Relaxed structures: Rb4HCl3

Biaxial strain was applied to Rb4HCl3 in the (100) plane. Positive strain is tensile. Indices refer to the conventional cell of the ordered crystal (P4/mmm). On the cubic axes of the simpler crystal in which H and Cl aren't told apart, (100) is of the type {110}. The atoms and the rest of the lattice relaxed, so that the only stress is the imposed one.

Rb4HCl3 (P4/mmm), relaxed in PBE (GPAW):
{"group": "P4/mmm", "cell": {"a": 4.665, "c": 13.09}, "sites": [["Cl", "1c", 0.5, 0.5, 0], ["Cl", "2g", 0, 0, 0.2534], ["H", "1d", 0.5, 0.5, 0.5], ["Rb", "1a", 0, 0, 0], ["Rb", "1b", 0, 0, 0.5], ["Rb", "2h", 0.5, 0.5, 0.2603]]}

Rb4HCl3 (P4/mmm), relaxed in PBEsol+D3 (SIESTA):
{"group": "P4/mmm", "cell": {"a": 4.58, "c": 12.847}, "sites": [["Cl", "1c", 0.5, 0.5, 0], ["Cl", "2g", 0, 0, 0.2529], ["H", "1d", 0.5, 0.5, 0.5], ["Rb", "1a", 0, 0, 0], ["Rb", "1b", 0, 0, 0.5], ["Rb", "2h", 0.5, 0.5, 0.2604]]}

Rb4HCl3 (P4/mmm), -0.5% biaxial strain in the (100) plane, relaxed in PBEsol (Quantum ESPRESSO):
{"group": "Pmmm", "cell": {"a": 4.545, "b": 4.586, "c": 12.76}, "sites": [["Cl", "1f", 0.5, 0.5, 0], ["Cl", "2q", 0, 0, 0.2526], ["H", "1h", 0.5, 0.5, 0.5], ["Rb", "1a", 0, 0, 0], ["Rb", "1c", 0, 0, 0.5], ["Rb", "2t", 0.5, 0.5, 0.2598]]}

Rb4HCl3 (P4/mmm), -0.5% biaxial strain in the (100) plane, relaxed in PBE (GPAW):
{"group": "Pmmm", "cell": {"a": 4.642, "b": 4.683, "c": 13.025}, "sites": [["Cl", "1f", 0.5, 0.5, 0], ["Cl", "2q", 0, 0, 0.2533], ["H", "1h", 0.5, 0.5, 0.5], ["Rb", "1a", 0, 0, 0], ["Rb", "1c", 0, 0, 0.5], ["Rb", "2t", 0.5, 0.5, 0.2605]]}

Rb4HCl3 (P4/mmm), -0.5% biaxial strain in the (100) plane, relaxed in PBEsol+D3 (SIESTA):
{"group": "Pmmm", "cell": {"a": 4.557, "b": 4.599, "c": 12.784}, "sites": [["Cl", "1f", 0.5, 0.5, 0], ["Cl", "2q", 0, 0, 0.2528], ["H", "1h", 0.5, 0.5, 0.5], ["Rb", "1a", 0, 0, 0], ["Rb", "1c", 0, 0, 0.5], ["Rb", "2t", 0.5, 0.5, 0.2606]]}

Rb4HCl3 (P4/mmm), -1% biaxial strain in the (100) plane, relaxed in PBEsol (Quantum ESPRESSO):
{"group": "Pmmm", "cell": {"a": 4.522, "b": 4.604, "c": 12.696}, "sites": [["Cl", "1f", 0.5, 0.5, 0], ["Cl", "2q", 0, 0, 0.2525], ["H", "1h", 0.5, 0.5, 0.5], ["Rb", "1a", 0, 0, 0], ["Rb", "1c", 0, 0, 0.5], ["Rb", "2t", 0.5, 0.5, 0.2601]]}

Rb4HCl3 (P4/mmm), -1% biaxial strain in the (100) plane, relaxed in PBE (GPAW):
{"group": "Pmmm", "cell": {"a": 4.618, "b": 4.701, "c": 12.959}, "sites": [["Cl", "1f", 0.5, 0.5, 0], ["Cl", "2q", 0, 0, 0.2532], ["H", "1h", 0.5, 0.5, 0.5], ["Rb", "1a", 0, 0, 0], ["Rb", "1c", 0, 0, 0.5], ["Rb", "2t", 0.5, 0.5, 0.2607]]}

Rb4HCl3 (P4/mmm), -1% biaxial strain in the (100) plane, relaxed in PBEsol+D3 (SIESTA):
{"group": "Pmmm", "cell": {"a": 4.534, "b": 4.618, "c": 12.719}, "sites": [["Cl", "1f", 0.5, 0.5, 0], ["Cl", "2q", 0, 0, 0.2527], ["H", "1h", 0.5, 0.5, 0.5], ["Rb", "1a", 0, 0, 0], ["Rb", "1c", 0, 0, 0.5], ["Rb", "2t", 0.5, 0.5, 0.2609]]}

Rb4HCl3 (P4/mmm), -1.5% biaxial strain in the (100) plane, relaxed in PBEsol (Quantum ESPRESSO):
{"group": "Pmmm", "cell": {"a": 4.499, "b": 4.623, "c": 12.632}, "sites": [["Cl", "1f", 0.5, 0.5, 0], ["Cl", "2q", 0, 0, 0.2524], ["H", "1h", 0.5, 0.5, 0.5], ["Rb", "1a", 0, 0, 0], ["Rb", "1c", 0, 0, 0.5], ["Rb", "2t", 0.5, 0.5, 0.2603]]}

Rb4HCl3 (P4/mmm), -1.5% biaxial strain in the (100) plane, relaxed in PBE (GPAW):
{"group": "Pmmm", "cell": {"a": 4.595, "b": 4.72, "c": 12.894}, "sites": [["Cl", "1f", 0.5, 0.5, 0], ["Cl", "2q", 0, 0, 0.2531], ["H", "1h", 0.5, 0.5, 0.5], ["Rb", "1a", 0, 0, 0], ["Rb", "1c", 0, 0, 0.5], ["Rb", "2t", 0.5, 0.5, 0.2609]]}

Rb4HCl3 (P4/mmm), -1.5% biaxial strain in the (100) plane, relaxed in PBEsol+D3 (SIESTA):
{"group": "Pmmm", "cell": {"a": 4.511, "b": 4.637, "c": 12.655}, "sites": [["Cl", "1f", 0.5, 0.5, 0], ["Cl", "2q", 0, 0, 0.2526], ["H", "1h", 0.5, 0.5, 0.5], ["Rb", "1a", 0, 0, 0], ["Rb", "1c", 0, 0, 0.5], ["Rb", "2t", 0.5, 0.5, 0.2613]]}

Rb4HCl3 (P4/mmm), -1.5% biaxial strain in the (100) plane, other dimensions held, relaxed in PBEsol (Quantum ESPRESSO):
{"group": "Pmmm", "cell": {"a": 4.499, "b": 4.568, "c": 12.632}, "sites": [["Cl", "1f", 0.5, 0.5, 0], ["Cl", "2q", 0, 0, 0.2524], ["H", "1h", 0.5, 0.5, 0.5], ["Rb", "1a", 0, 0, 0], ["Rb", "1c", 0, 0, 0.5], ["Rb", "2t", 0.5, 0.5, 0.2604]]}

Rb4HCl3 (P4/mmm), -1.5% biaxial strain in the (100) plane, other dimensions held, relaxed in PBE (GPAW):
{"group": "Pmmm", "cell": {"a": 4.595, "b": 4.665, "c": 12.894}, "sites": [["Cl", "1f", 0.5, 0.5, 0], ["Cl", "2q", 0, 0, 0.253], ["H", "1h", 0.5, 0.5, 0.5], ["Rb", "1a", 0, 0, 0], ["Rb", "1c", 0, 0, 0.5], ["Rb", "2t", 0.5, 0.5, 0.261]]}

Rb4HCl3 (P4/mmm), -1.5% biaxial strain in the (100) plane, other dimensions held, relaxed in PBEsol+D3 (SIESTA):
{"group": "Pmmm", "cell": {"a": 4.511, "b": 4.58, "c": 12.655}, "sites": [["Cl", "1f", 0.5, 0.5, 0], ["Cl", "2q", 0, 0, 0.2526], ["H", "1h", 0.5, 0.5, 0.5], ["Rb", "1a", 0, 0, 0], ["Rb", "1c", 0, 0, 0.5], ["Rb", "2t", 0.5, 0.5, 0.2614]]}
